Relaxed point defects in KHoO2 (R-3m)

Each is one defect in a periodic cell, named by the atoms that it adds and removes. Nearby atoms may have rearranged, and its site needn't be the most stable one. Unless it was free, the lattice is the bulk crystal's, which may come from another functional.

Re in place of one Ho atom (Ho15K16O32Re, charge -2), relaxed in HSE06:
64
Lattice="6.8589 -3.96 -6.1884 0 7.92 -6.1884 6.8589 3.96 6.1884" pbc="T T T"
O 6.857 1.972 -10.44
O 5.14 4.948 -10.438
O 8.576 4.948 -10.437
O 6.858 3.958 -8.185
K 3.471 7.916 -6.191
K 6.858 2.065 -6.111
K 5.218 4.904 -6.111
K 8.498 4.904 -6.111
O 6.857 0.009 -4.251
O 5.07 2.926 -4.307
O 8.647 2.925 -4.309
O 3.438 5.93 -4.251
O 10.277 5.931 -4.251
O 6.857 6.029 -4.317
O 3.416 0.001 -4.22
O 10.298 0 -4.221
O 1.71 2.954 -4.219
O 12.006 2.953 -4.22
O 5.15 8.917 -4.222
O 8.564 8.918 -4.221
Ho 6.856 -1.963 -3.096
Ho 1.728 0.994 -3.098
Ho 11.986 0.993 -3.097
Ho 5.196 1.077 -3.097
Ho 8.519 1.077 -3.098
Ho 3.531 3.959 -3.097
Re 6.86 3.966 -3.097
Ho 10.182 3.96 -3.097
Ho 5.195 6.831 -3.098
Ho 8.519 6.831 -3.098
Ho 1.729 6.915 -3.096
Ho 11.985 6.916 -3.095
Ho 6.857 9.879 -3.099
Ho 10.287 9.896 -3.098
O 5.151 -1 -1.974
O 8.564 -1.001 -1.975
O 1.709 4.957 -1.972
O 12.007 4.958 -1.972
O 3.414 7.916 -1.975
O 10.3 7.916 -1.975
O 6.858 1.896 -1.887
O 3.438 1.983 -1.946
O 10.275 1.984 -1.947
O 5.068 4.99 -1.883
O 8.65 4.991 -1.88
O 6.857 7.904 -1.947
K 5.216 3.01 -0.083
K 8.498 3.01 -0.083
K 6.858 5.851 -0.084
K 6.858 0 -0.004
K 10.242 -0.003 -0.003
K 1.734 3.003 -0.003
K 11.979 3.003 -0.003
K 3.428 5.938 -0.004
K 10.289 5.939 -0.004
K 5.121 8.866 -0.002
K 8.593 8.867 -0.003
O 6.857 3.957 1.988
Ho 3.429 1.977 3.09
Ho 6.857 7.918 3.09
O 5.138 2.963 4.245
O 8.576 2.964 4.244
O 6.857 5.942 4.244
K 6.857 3.956 6.183
